Relaxed surfaces of Cu37Ga9Si6 (R3m)

Miller indices refer to the conventional cell with roughly a = 12.1 Å, c = 14.8 Å. A slab's termination, or an adsorbate's site, needn't be the most stable one. Unless it was free, the lattice is the bulk crystal's, which may come from another functional.

A (11-20) slab (74 Cu, 18 Ga and 12 Si atoms), relaxed in PBEsol:
104
Lattice="8.5561 0 0 -0.0604 12.0786 0 0 0 24.8615" pbc="T T F"
Ga 3.933 6.283 6.933
Ga 1.864 1.914 7.116
Cu 8.497 0.386 7.292
Cu 0.067 3.875 7.314
Cu 5.748 4.502 7.309
Cu 5.75 7.868 7.314
Cu 4.418 9.976 7.323
Cu 5.86 0.18 7.387
Cu 4.471 2.31 7.363
Si 6.9 2.278 7.437
Cu 1.44 6.138 7.375
Cu 0.173 8.476 7.37
Ga 7.591 6.208 7.495
Ga 7.039 10.194 7.484
Si 1.45 10.548 7.484
Cu 2.867 4.15 7.564
Cu 2.643 8.284 7.724
Cu 3.425 0.081 7.885
Cu 0.208 2.218 9.347
Ga 1.18 4.603 9.345
Cu 5.608 6.14 9.318
Cu 7.045 8.311 9.338
Cu 1.391 0.085 9.41
Cu 5.546 1.603 9.429
Cu 2.89 2.267 9.382
Cu 6.981 3.862 9.413
Si 4.487 4.004 9.373
Cu 0.934 7.442 9.416
Si 4.5 8.355 9.37
Cu 2.873 10.123 9.381
Cu 5.32 10.814 9.364
Cu 3.138 6.229 9.475
Cu 7.412 12.067 9.456
Cu 0.367 9.895 9.654
Cu 3.626 0.169 10.462
Ga 7.666 6.099 10.593
Cu 2.575 8.338 11.135
Ga 6.939 10.062 11.154
Si 7.069 2.176 11.251
Cu 2.793 4.024 11.267
Ga 1.729 1.696 11.426
Cu 5.82 4.537 11.449
Cu 1.501 6.1 11.434
Cu 5.861 7.767 11.418
Cu 5.871 0.132 11.467
Cu 4.481 2.324 11.51
Cu 0.1 3.957 11.536
Cu 4.339 10.001 11.48
Si 1.788 10.687 11.456
Cu -0.016 8.201 11.609
Cu 8.372 0.035 11.704
Ga 3.939 6.238 11.855
Ga 3.97 0.199 13.006
Cu 8.342 6.074 13.157
Cu 0.014 2.162 13.252
Cu 0.069 9.997 13.326
Cu 1.531 0.06 13.428
Cu 5.891 1.727 13.444
Cu 4.369 3.961 13.381
Si 1.818 4.648 13.405
Cu 5.841 6.171 13.395
Ga 1.699 7.735 13.436
Cu 4.451 8.364 13.351
Cu 5.79 10.576 13.412
Si 7.038 8.216 13.61
Cu 2.763 10.064 13.594
Cu 2.605 2.299 13.726
Ga 6.969 4.023 13.707
Ga 7.697 0.06 14.269
Cu 3.596 6.209 14.4
Cu 0.397 3.856 15.207
Cu 3.168 0.19 15.386
Cu 0.965 1.403 15.446
Cu 7.442 6.028 15.406
Cu 5.516 7.643 15.433
Cu 6.95 9.901 15.449
Cu 5.638 0.101 15.544
Si 4.531 2.316 15.491
Cu 7.075 2.272 15.523
Cu 2.903 4.083 15.481
Cu 5.35 4.775 15.498
Cu 1.36 6.124 15.452
Cu 0.177 8.257 15.515
Cu 2.859 8.306 15.479
Si 4.457 10.043 15.488
Ga 1.15 10.642 15.517
Cu 3.395 6.121 16.977
Cu 2.673 2.245 17.137
Cu 2.837 10.189 17.297
Ga 7.621 0.168 17.367
Ga 7.069 4.154 17.377
Si 1.48 4.509 17.378
Si 6.87 8.317 17.425
Cu 1.47 0.099 17.486
Cu 5.78 1.829 17.548
Cu 0.203 2.437 17.491
Cu 4.448 3.937 17.538
Cu 5.83 6.219 17.475
Cu 4.441 8.35 17.499
Cu 0.037 9.914 17.547
Cu 8.467 6.425 17.57
Cu 5.718 10.541 17.552
Ga 1.834 7.953 17.746
Ga 3.963 0.243 17.929

A (01-12) slab (74 Cu, 18 Ga and 12 Si atoms), relaxed in PBEsol with the first 36 atoms held:
104
Lattice="8.5561 0 0 0 12.1215 0 0 0 24.8465" pbc="T T F"
Cu 0.889 6.061 10.615
Cu 5.371 0 10.907
Ga 1.731 2.11 11.101
Ga 1.731 10.012 11.101
Cu 5.86 3.986 11.193
Cu 5.86 8.136 11.193
Si 7.047 1.806 11.476
Cu 2.651 4.483 11.537
Cu 7.075 6.061 11.507
Cu 2.651 7.638 11.537
Si 7.047 10.316 11.476
Cu 0.294 0 11.63
Cu 2.865 0 11.568
Cu 4.377 2.127 11.627
Cu 0.048 3.902 11.586
Cu 0.048 8.22 11.586
Cu 4.377 9.994 11.627
Si 4.576 6.061 11.737
Cu 0.416 6.061 13.109
Cu 6.983 0 13.197
Si 4.489 0 13.276
Cu 0.024 2.156 13.304
Cu 4.284 3.933 13.307
Cu 4.284 8.189 13.307
Cu 0.024 9.965 13.304
Cu 2.748 1.789 13.382
Ga 6.986 4.44 13.423
Cu 2.869 6.061 13.431
Ga 6.986 7.681 13.423
Cu 2.748 10.332 13.382
Cu 5.869 2.104 13.726
Cu 5.869 10.018 13.726
Si 1.667 4.008 13.783
Si 1.667 8.114 13.783
Ga 1.053 0 14.03
Cu 5.226 6.061 14.244
Ga 6.92 1.687 7.222
Ga 6.92 10.435 7.222
Cu 0.212 0 7.323
Cu 8.538 3.715 7.341
Cu 2.943 4.398 7.328
Si 4.688 6.061 7.261
Cu 2.943 7.723 7.328
Cu 8.538 8.407 7.341
Cu 2.811 0 7.392
Cu 4.191 2.181 7.367
Cu 7.17 6.061 7.401
Cu 4.191 9.941 7.367
Cu 5.861 3.984 7.637
Cu 5.861 8.137 7.637
Si 1.746 2.091 7.668
Ga 1.049 6.061 7.676
Si 1.746 10.031 7.668
Cu 5.248 0 8.068
Cu 8.428 2.148 9.417
Cu 1.545 3.945 9.364
Ga 7.582 4.575 9.413
Cu 3.038 6.061 9.393
Ga 7.582 7.547 9.413
Cu 1.545 8.176 9.364
Cu 8.428 9.973 9.417
Cu 1.326 0 9.453
Cu 7.348 0 9.511
Cu 3.475 1.258 9.475
Cu 5.861 2.1 9.459
Ga 4.048 3.766 9.48
Cu 5.514 6.061 9.522
Ga 4.048 8.356 9.48
Cu 5.861 10.021 9.459
Cu 3.475 10.864 9.475
Cu 3.072 0 15.427
Cu 5.548 0 15.365
Cu 8.419 3.913 15.445
Cu 1.247 6.061 15.418
Cu 8.419 8.208 15.445
Ga 7.566 1.491 15.496
Cu 1.539 2.142 15.498
Ga 4.071 2.289 15.523
Cu 5.828 3.961 15.499
Cu 3.362 4.755 15.486
Cu 3.362 7.366 15.486
Cu 5.828 8.161 15.499
Ga 4.071 9.833 15.523
Cu 1.539 9.98 15.498
Ga 7.566 10.631 15.496
Cu 7.303 6.061 15.563
Cu 0.94 0 16.829
Cu 5.286 6.061 17.006
Cu 5.881 2.085 17.333
Cu 5.881 10.036 17.333
Cu 7.13 0 17.467
Cu 2.874 1.528 17.546
Ga 1.717 3.93 17.471
Si 6.989 4.289 17.539
Cu 2.836 6.061 17.538
Si 6.989 7.832 17.539
Ga 1.717 8.191 17.471
Cu 2.874 10.594 17.546
Cu 8.46 2.286 17.564
Cu 4.253 3.879 17.569
Cu 0.137 6.061 17.62
Cu 4.253 8.243 17.569
Cu 8.46 9.836 17.564
Si 4.691 0 17.674

A (10-11) slab (74 Cu, 18 Ga and 12 Si atoms), relaxed in PBEsol with the first 52 atoms held:
104
Lattice="8.5561 0 0 -0.0302 8.556 0 0 0 31.1228" pbc="T T F"
Cu 3.434 3.446 11.886
Cu 5.341 5.36 12.015
Cu 0.024 0.024 12.191
Cu 5.869 0.284 12.527
Cu 8.365 2.748 12.505
Cu 5.817 2.855 12.483
Cu 2.834 5.827 12.483
Cu 0.264 5.87 12.527
Cu 2.718 8.374 12.505
Ga 3.997 1.715 13.641
Ga 1.701 4.003 13.641
Cu 6.953 6.977 13.637
Cu 1.496 1.502 13.722
Si 7.017 4.483 13.693
Si 4.459 7.032 13.693
Cu 4.347 4.362 14.027
Ga 7.561 1.05 14.227
Ga 1.023 7.565 14.227
Cu 5.83 2.739 15.031
Cu 2.718 5.84 15.031
Cu 5.525 0.013 15.235
Cu -0.006 5.525 15.235
Cu 3.076 0.028 15.25
Cu 0.018 3.076 15.25
Cu 5.839 5.86 15.497
Cu 2.62 2.63 15.626
Cu 0.858 0.861 16.086
Ga 7.531 7.558 16.268
Cu 4.253 4.268 16.491
Cu 7.045 1.491 16.718
Cu 1.466 7.05 16.718
Si 4.546 1.653 16.881
Ga 6.955 3.991 16.931
Si 1.637 4.552 16.881
Ga 3.966 6.969 16.931
Cu 2.62 0.395 17.853
Cu 0.385 2.622 17.853
Cu 8.335 5.829 17.96
Cu 5.8 8.355 17.96
Cu 2.839 2.849 18.081
Cu 5.787 5.807 18.067
Cu 0.018 0.018 18.298
Cu 5.196 3.423 18.657
Cu 3.404 5.208 18.657
Ga 6.955 1.695 19.219
Ga 1.671 6.961 19.219
Cu 4.253 1.254 19.495
Cu 1.239 4.258 19.495
Cu 7.33 4.342 19.58
Cu 4.316 7.345 19.58
Si 6.986 7.011 19.7
Si 1.637 1.643 19.78
Cu 2.551 2.56 7.381
Cu 0.833 0.836 7.536
Cu 4.292 4.308 8.019
Ga 7.53 7.557 7.967
Cu 7.072 1.451 8.118
Cu 1.426 7.077 8.118
Si 4.722 1.926 8.308
Ga 6.805 3.857 8.253
Si 1.909 4.729 8.308
Ga 3.833 6.819 8.253
Cu 2.872 0.429 8.931
Cu 0.419 2.873 8.931
Cu 8.401 5.547 9.15
Cu 5.517 8.42 9.15
Cu 5.874 5.895 9.304
Cu 2.852 2.862 9.653
Cu 0.312 0.313 9.801
Cu 5.236 3.503 10.184
Cu 3.484 5.249 10.184
Ga 6.963 1.703 10.59
Ga 1.679 6.969 10.59
Cu 4.27 1.271 10.913
Cu 1.256 4.275 10.913
Cu 7.364 4.432 11.037
Si 7.059 7.084 10.961
Cu 4.406 7.38 11.037
Si 1.676 1.682 11.253
Cu 3.324 3.336 20.504
Cu 5.291 5.31 20.551
Cu 0.02 0.02 20.755
Cu 5.904 0.258 20.973
Cu 8.371 2.694 21.015
Cu 5.749 2.813 21.003
Cu 2.793 5.759 21.003
Cu 0.237 5.905 20.973
Cu 2.665 8.381 21.015
Si 6.95 4.501 22.219
Si 4.476 6.966 22.219
Cu 7.03 7.055 22.237
Cu 1.473 1.478 22.357
Ga 3.921 1.859 22.518
Ga 1.845 3.928 22.518
Cu 4.302 4.317 22.585
Ga 7.637 0.927 23.003
Ga 0.9 7.641 23.003
Cu 5.482 0.139 23.461
Cu 5.986 2.693 23.506
Cu 8.4 3.094 23.504
Cu 0.12 5.482 23.461
Cu 2.671 5.996 23.506
Cu 3.064 8.411 23.504
Cu 5.732 5.752 23.804
